Relaxed surfaces of Zn2SeTe (P3m1)

Miller indices refer to the conventional cell with roughly a = 4.1 Å, c = 6.8 Å. A slab's termination, or an adsorbate's site, needn't be the most stable one. Unless it was free, the lattice is the bulk crystal's, which may come from another functional.

A (11-20) slab (7 Se, 7 Te and 14 Zn atoms), relaxed in r2SCAN+rVV10:
28
Lattice="6.8087 0 0 0 7.1698 0 0 0 26.6785" pbc="T T F"
Te 5.828 2.229 6.756
Se 2.46 4.797 7.22
Zn 0.169 4.34 7.576
Zn 3.515 2.726 7.761
Zn 6.75 1.272 9.009
Te 5.788 6.006 9.131
Zn 3.132 5.954 9.247
Se 2.4 1.19 9.289
Te 5.792 2.401 11.2
Zn 6.749 4.824 11.25
Zn 3.147 2.418 11.324
Se 2.391 4.795 11.317
Se 2.39 1.212 13.339
Zn 6.748 1.246 13.339
Zn 3.142 6.002 13.339
Te 5.775 6.007 13.339
Zn 3.147 2.418 15.355
Se 2.391 4.795 15.362
Zn 6.749 4.824 15.429
Te 5.792 2.401 15.478
Se 2.4 1.19 17.389
Zn 3.132 5.954 17.432
Te 5.788 6.006 17.547
Zn 6.75 1.272 17.669
Zn 3.515 2.726 18.918
Zn 0.169 4.34 19.103
Se 2.46 4.797 19.459
Te 5.828 2.229 19.922

A (10-10) slab (4 Se, 4 Te and 8 Zn atoms), relaxed in r2SCAN+rVV10 with the first 8 atoms held:
16
Lattice="4.1395 0 0 0 6.8087 0 0 0 26.2097" pbc="T T F"
Zn 0 0.004 10.715
Se 0 2.447 10.715
Zn 2.07 3.19 11.91
Te 2.07 5.825 11.91
Zn 2.07 0.004 14.3
Se 2.07 2.447 14.3
Zn 0 3.19 15.495
Te 0 5.825 15.495
Se 2.07 2.654 7.126
Zn 2.07 0.41 7.668
Te 0 5.856 8.236
Zn 0 3.16 8.333
Se 0 2.392 17.822
Zn 0 6.639 18.001
Zn 2.07 3.584 18.402
Te 2.07 5.902 19.404
